Relaxed structures from a DFT study of the aqueous cleavage of the Al-O bond of Al(OH)F(H2O)-OAl(OH)2(H2O) (a cluster model of Al2O3) by HF; 3 further explicit waters

They can include metastable forms and fragments. Learned potentials proposed many of the starting structures.

The reactants' complex (2 Al, 2 F, 14 H and 9 O atoms, singlet), relaxed in B3LYP-D4 in a continuum of water:
27
pbc="F F F"
O -1.556 -2.817 -1.372
Al -1.101 -1.144 -1.494
O -2.409 0.05 -1.477
O 0.041 -0.879 -2.819
O -0.138 -0.567 -0.085
Al 0.656 1.114 0.181
O -0.974 1.956 -0.489
O 2.237 0.18 0.847
F 1.407 2.673 0.408
F 1.344 -2.074 1.416
O 1.388 1.004 -1.635
O -0.11 1.184 1.969
O -0.006 -1.028 3.356
H -2.269 -3.055 -0.764
H -2.935 0.19 -2.277
H 2.723 0.616 1.564
H -0.281 -0.799 -3.728
H -1.645 1.33 -0.926
H -0.85 2.709 -1.088
H 2.028 -0.772 1.149
H 0.307 -1.279 0.453
H 1.478 1.835 -2.127
H 0.934 0.332 -2.242
H -0.11 0.348 2.542
H 0.211 1.911 2.526
H -0.869 -1.461 3.439
H 0.498 -1.555 2.673

The products' complex (2 Al, 2 F, 14 H and 9 O atoms, singlet), relaxed in B3LYP-D4 in a continuum of water:
27
pbc="F F F"
O 0.403 -4.113 -1.333
Al 0.385 -2.495 -0.67
O 0.387 -1.187 -1.87
O 1.836 -2.246 0.318
O -0.984 -2.127 0.397
Al 0.579 1.461 1.136
O 1.569 -0.102 1.694
O -2.533 1.903 -0.887
F 1.987 2.528 1.096
F 0.175 1.766 2.826
O -1.036 0.413 0.881
O -0.521 3.006 0.526
O 0.995 1.036 -0.724
H -0.304 -4.366 -1.943
H -0.361 -1.111 -2.478
H -3.464 2.136 -0.742
H 2.707 -2.345 -0.09
H 1.4 -0.384 2.606
H 1.707 -0.947 1.131
H -2.443 1.765 -1.843
H -1.15 -2.7 1.158
H -1.683 0.759 0.227
H -0.998 -0.595 0.743
H -1.28 2.812 -0.08
H -0.001 3.713 0.113
H 1.897 1.256 -0.999
H 0.731 0.167 -1.192

An intermediate (2 Al, 2 F, 14 H and 9 O atoms, singlet), relaxed in B3LYP-D4 in a continuum of water:
27
pbc="F F F"
O -0.561 2.102 0.444
Al 0.778 1.087 0.993
O 2.305 1.637 0.322
O 0.738 0.742 2.714
O 0.498 -0.505 0.208
Al -0.766 -1.34 -0.963
O -1.568 0.445 -1.261
O 0.485 -1.003 -2.441
F -1.929 -1.99 -2.111
F -0.012 -2.888 -0.559
O -1.335 -0.955 2.996
O -2.038 -1.512 0.52
O 2.272 0.921 -2.272
H -1.221 2.362 1.102
H 2.609 2.535 0.513
H 0.097 -0.957 -3.328
H 0.841 1.458 3.356
H -1.503 0.787 -2.166
H -1.256 1.185 -0.641
H 1.168 -0.263 -2.372
H 1.12 -1.198 0.478
H -0.554 -0.336 2.989
H -1.032 -1.748 3.463
H -2.899 -1.084 0.398
H -1.743 -1.3 1.461
H 2.354 1.221 -1.324
H 3.153 0.599 -2.518
